Relaxed point defects in Cu2CdGeSe2S2 (C2)

Each is one defect in a periodic cell, named by the atoms that it adds and removes. Nearby atoms may have rearranged, and its site needn't be the most stable one. Unless it was free, the lattice is the bulk crystal's, which may come from another functional.

Cu in place of one Cd atom (Cd5Cu13Ge6S12Se12, charge +1), relaxed in r2SCAN:
48
Lattice="3.4938 -8.4394 5.0139 3.4938 8.4394 5.0139 -5.1067 0 10.0577" pbc="T T T"
S 0.531 1.42 1.847
Cu 1.17 2.806 3.532
Cu 1.177 -2.835 3.722
Se -0.519 -1.22 4.348
Cu 3.493 -5.714 5.013
Se 1.665 -4.203 5.634
Se 1.474 1.577 5.661
Cu -0.224 0.019 6.441
S 4.09 -1.494 7.029
S -2.016 1.305 7.07
S 4.031 4.132 7.075
Ge 2.276 -8.341 7.462
Ge 2.263 -2.787 7.476
Ge 2.186 2.883 7.534
S 0.394 -1.554 7.974
S 0.338 4.13 8.053
Cu 4.683 0.044 8.617
Cu -1.391 -2.824 8.652
Cu -1.438 2.824 8.689
Se 2.97 -4.083 9.364
Se -3.094 -1.27 9.408
Se 2.911 1.527 9.368
Cd 0.943 -5.675 10.041
Cd 0.942 -0.13 10.044
Cd 0.943 5.638 10.045
Se -1.079 -4.085 10.72
Se 4.978 -1.273 10.672
Se -1.03 1.528 10.711
Cu 3.27 -2.828 11.434
Cu 3.327 2.828 11.39
Cu -2.801 0.041 11.461
S 1.547 4.128 12.036
S 1.488 -1.554 12.116
Ge -0.301 2.878 12.547
Ge -0.388 -8.34 12.617
Ge -0.378 -2.787 12.606
S 3.904 1.305 13.011
S -2.144 4.129 13.009
S -2.204 -1.49 13.053
Cu 2.109 0.026 13.644
Se 0.223 -4.207 14.448
Se 0.413 1.581 14.424
Cd -1.61 -0.022 15.07
Cd -1.612 5.55 15.071
Se 2.408 -1.221 15.734
Cu 0.713 -2.842 16.358
Cu 0.714 2.806 16.552
S 1.355 1.416 18.234

Cu in place of one Cd atom (Cd5Cu13Ge6S12Se12, charge -3), loosely relaxed in r2SCAN:
48
Lattice="3.4938 -8.4394 5.0139 3.4938 8.4394 5.0139 -5.1067 0 10.0577" pbc="T T T"
S 0.547 1.389 1.878
Cu 0.951 2.754 3.615
Cu 1.224 -2.849 3.664
Se -0.489 -1.239 4.315
Cd 3.426 5.535 4.956
Se 1.854 -4.158 5.595
Se 1.441 1.576 5.679
Cu -0.254 -0.008 6.404
S 4.042 -1.426 7.019
S -2.034 1.307 7.01
S 4.056 4.133 7.036
Ge 2.284 -8.328 7.474
Ge 2.24 -2.736 7.462
Ge 2.216 2.901 7.532
S 0.463 -1.423 8.021
S 0.373 4.134 8.044
Cu -1.28 -2.768 8.639
Cu 4.731 0.034 8.618
Cu -1.389 2.784 8.661
Se 2.774 -4.062 9.39
Se -3.116 -1.322 9.37
Se 2.987 1.563 9.362
Cd 0.786 -5.671 10.032
Cd 0.953 -0.001 10.096
Cd 1.042 5.579 10.106
Se -1.148 -4.024 10.735
Se 4.965 -1.259 10.696
Se -1.056 1.495 10.678
Cu 3.251 -2.839 11.43
Cu -2.816 0.009 11.417
Cu 3.596 2.818 11.367
S 1.981 4.242 11.951
S 1.506 -1.519 12.108
Ge -0.307 3.198 12.532
Ge -0.375 -8.356 12.597
Ge -0.336 -2.769 12.619
S -2.168 -1.472 13.044
S 3.902 1.287 13.002
S -2.571 4.227 13.133
Cu 2.15 -0.007 13.711
Se 0.334 -4.171 14.431
Se 0.438 1.531 14.44
Cd -1.579 0.04 15.044
Cu -1.461 -5.765 15.059
Se 2.451 -1.307 15.755
Cu 0.653 -2.814 16.411
Cu 0.708 2.731 16.519
S 1.404 1.409 18.245

Cu in place of one Cd atom (Cd5Cu13Ge6S12Se12, atomic moments summing to 0.9 μB), relaxed in r2SCAN:
48
Lattice="3.4938 -8.4394 5.0139 3.4938 8.4394 5.0139 -5.1067 0 10.0577" pbc="T T T"
S 0.532 1.415 1.852
Cu 1.171 2.8 3.535
Cu 1.191 -2.852 3.691
Se -0.512 -1.235 4.325
Se 1.66 -4.199 5.632
Se 1.473 1.575 5.656
Cu -0.228 -0.006 6.414
S 4.089 -1.495 7.026
S -1.999 1.306 7.054
S 4.037 4.126 7.051
Ge 2.276 -8.328 7.463
Ge 2.257 -2.782 7.467
Ge 2.195 2.886 7.528
S 0.397 -1.551 7.972
S 0.345 4.121 8.048
Cu 4.71 0.028 8.618
Cu -1.381 -2.832 8.652
Cu -1.445 2.824 8.682
Se 2.968 -4.076 9.355
Se -3.087 -1.264 9.384
Se 2.932 1.528 9.357
Cd 0.947 -5.666 10.033
Cd 0.946 -0.11 10.034
Cd 0.945 5.642 10.036
Se -1.073 -4.08 10.723
Se 4.971 -1.269 10.686
Se -1.037 1.528 10.716
Cu 3.258 -2.838 11.435
Cu -2.815 0.023 11.448
Cu 3.326 2.826 11.391
S 1.545 4.131 12.031
S 1.491 -1.538 12.104
Ge -0.298 2.886 12.542
Ge -0.376 -8.322 12.603
Ge -0.358 -2.781 12.603
S -2.188 -1.494 13.045
S 3.899 1.304 13.012
S -2.14 4.124 13.02
Cu 2.119 0.009 13.661
Se 0.23 -4.195 14.441
Se 0.418 1.579 14.418
Cu -1.608 -5.717 15.068
Cd -1.605 -0.024 15.066
Cd -1.608 5.575 15.064
Se 2.41 -1.23 15.745
Cu 0.713 -2.854 16.376
Cu 0.723 2.796 16.54
S 1.367 1.416 18.224
